Relaxed crystal structures

Cs2MgFe(CN)6 (Fm-3m), relaxed in r2SCAN+rVV10:
{"group": "Fm-3m", "cell": {"a": 10.336}, "sites": [["Cs", "8c", 0.25, 0.25, 0.25], ["Mg", "4a", 0, 0, 0], ["Fe", "4b", 0.5, 0.5, 0.5], ["C", "24e", 0.319, 0, 0], ["N", "24e", 0.2061, 0, 0]]}
